Relaxed structures: Zn0.5625Cd0.4375Se/Zn0.1875Cd0.1875Mg0.625Se on InP(001)

Each layer is strained to the substrate's lattice, and an alloy is one quasirandom cell.

A superlattice of the two layers (Cd15Mg15Se48Zn18), relaxed in r2SCAN:
96
Lattice="8.3226 0 0 0 8.3226 0 0 0 35.2319" pbc="T T T"
Zn 0.032 0.039 0.609
Zn 4.125 0.043 0.602
Cd 4.116 4.107 0.633
Zn 0.036 4.112 0.677
Se 6.233 0.036 1.887
Se 2.083 0.096 1.997
Se 6.338 4.144 2.067
Se 1.979 4.044 2.184
Zn 2.056 1.998 3.56
Cd 6.243 2.021 3.614
Cd 2.067 6.297 3.573
Cd 6.252 6.318 3.556
Se 4.022 1.959 5.044
Se 0.121 1.947 5.064
Se 4.164 6.35 5.17
Se 8.315 6.351 5.19
Zn 0.033 0.029 6.587
Zn 4.117 0.032 6.585
Cd 0.045 4.109 6.573
Cd 4.109 4.113 6.572
Se 6.246 0.121 7.878
Se 2.063 0.004 8.005
Se 6.239 4.044 8.107
Se 2.077 4.167 8.238
Zn 6.265 2.01 9.449
Zn 2.057 2.019 9.454
Zn 2.055 6.316 9.461
Cd 6.267 6.313 9.453
Se 4.161 1.947 10.751
Se 0.001 2.052 10.841
Se 4.043 6.36 10.876
Se 0.118 6.256 10.964
Zn 0.034 4.118 12.24
Zn 0.035 0.032 12.269
Zn 4.122 0.035 12.273
Cd 4.113 4.113 12.255
Se 6.241 8.318 13.544
Se 6.356 4.172 13.638
Se 2.077 0.124 13.675
Se 1.953 4.037 13.772
Zn 2.043 2.046 15.212
Cd 6.27 2.05 15.191
Cd 2.051 6.274 15.177
Cd 6.283 6.282 15.215
Se 4.055 2.091 16.629
Se 0.098 2.007 16.723
Se 4.151 6.231 16.77
Se 0.023 6.307 16.864
Zn 0.028 0.04 18.205
Mg 4.142 0.044 18.155
Mg 0.024 4.117 18.191
Mg 4.136 4.117 18.189
Se 6.291 0.029 19.562
Se 2.037 0.114 19.635
Se 6.247 4.14 19.632
Se 2.073 4.04 19.704
Mg 6.261 2.06 21.107
Cd 2.06 6.264 21.136
Mg 6.27 6.268 21.055
Zn 2.053 2.052 21.157
Se 4.118 2.073 22.524
Se 0.037 2.03 22.597
Se 4.249 6.239 22.602
Se 8.243 6.301 22.674
Mg 4.179 0.013 24.033
Zn 8.297 0.023 24.045
Mg 4.186 4.14 24.047
Mg 8.31 4.149 24.062
Se 2.021 0 25.409
Se 6.294 0.017 25.501
Se 2.086 4.165 25.488
Se 6.249 4.163 25.574
Mg 6.264 2.067 27.027
Mg 6.27 6.274 27.036
Cd 2.056 2.052 27.063
Cd 2.061 6.274 27.068
Se 8.253 2.04 28.621
Se 4.229 2.074 28.559
Se 4.224 6.252 28.583
Se 8.27 6.301 28.649
Zn 8.293 0.025 30.032
Mg 4.181 4.15 30.045
Mg 4.175 0.015 30.052
Mg 8.307 4.156 30.066
Se 1.998 0.105 31.43
Se 2.085 4.053 31.51
Se 6.31 8.313 31.488
Se 6.241 4.176 31.561
Zn 2.038 2.052 32.949
Mg 6.281 2.062 32.979
Cd 2.041 6.268 32.956
Mg 6.291 6.265 33.021
Se 4.088 1.965 34.312
Se 0.072 2.095 34.451
Se 4.191 6.346 34.465
Se 8.308 6.22 34.6
